Relaxed structures: R-3m Bi(01-12) on Fm-3m CdO(100)

1 cell of Bi(01-12) on 2 of CdO(100), with [01-1-1] along [001]; the film is strained by +4.0% and −1.8% in the plane and +0.0% along its normal. The learned potential PET-MAD placed the film on the substrate, for up to three pairs of terminations. DFT then relaxed up to 6 Å on each side of the interface, with the rest of the substrate held and the rest of the film rigid, and the same atoms of each slab alone.

The interface (Bi8Cd20O20), relaxed in r2SCAN+rVV10:
48
Lattice="3.3274 3.3274 0 -3.3274 3.3274 0 0 0 48" pbc="T T F"
O 0 3.326 7.255
Cd -1.663 4.989 7.262
Cd 1.664 4.989 7.262
O 0 6.654 7.255
O 1.66 1.662 9.598
Cd -0.003 3.325 9.586
Cd 3.325 3.325 9.586
O 1.66 4.989 9.598
O 0 0 11.927
Cd -1.664 1.664 11.927
Cd 1.664 1.664 11.927
O 0 3.327 11.927
Cd 0 0 14.279
O -1.664 1.664 14.279
O 1.664 1.664 14.279
Cd 0 3.327 14.279
O 0 0 16.632
Cd -1.664 1.664 16.632
Cd 1.664 1.664 16.632
O 0 3.327 16.632
Cd 0 0 18.985
O -1.664 1.664 18.985
O 1.664 1.664 18.985
Cd 0 3.327 18.985
O 0 0 21.338
Cd -1.664 1.664 21.338
Cd 1.664 1.664 21.338
O 0 3.327 21.338
Cd 0 0 23.691
O -1.664 1.664 23.691
O 1.664 1.664 23.691
Cd 0 3.327 23.691
O 0 0.001 26.04
Cd 1.664 1.665 26.015
O -0.001 3.327 26.04
Cd 1.662 4.99 26.016
Cd 0.004 0.005 28.348
Cd -0.005 3.323 28.348
O 1.665 1.667 28.388
O 1.659 4.988 28.39
Bi 1.604 4.895 31.248
Bi -1.501 5.117 31.236
Bi -1.473 1.812 34.366
Bi -1.72 4.893 34.35
Bi 1.608 4.89 37.734
Bi -1.469 5.138 37.733
Bi -1.419 1.866 40.79
Bi -1.689 4.926 40.772

The strained slab of R-3m Bi(01-12) alone (Bi8), relaxed in r2SCAN+rVV10:
8
Lattice="3.3274 3.3274 0 -3.3274 3.3274 0 0 0 23.04" pbc="T T F"
Bi 1.582 4.857 6.8
Bi -1.474 5.127 6.815
Bi -1.48 1.794 9.845
Bi -1.725 4.877 9.848
Bi -1.585 1.691 13.258
Bi -1.335 5.266 13.257
Bi -1.285 1.994 16.314
Bi -1.555 5.054 16.296
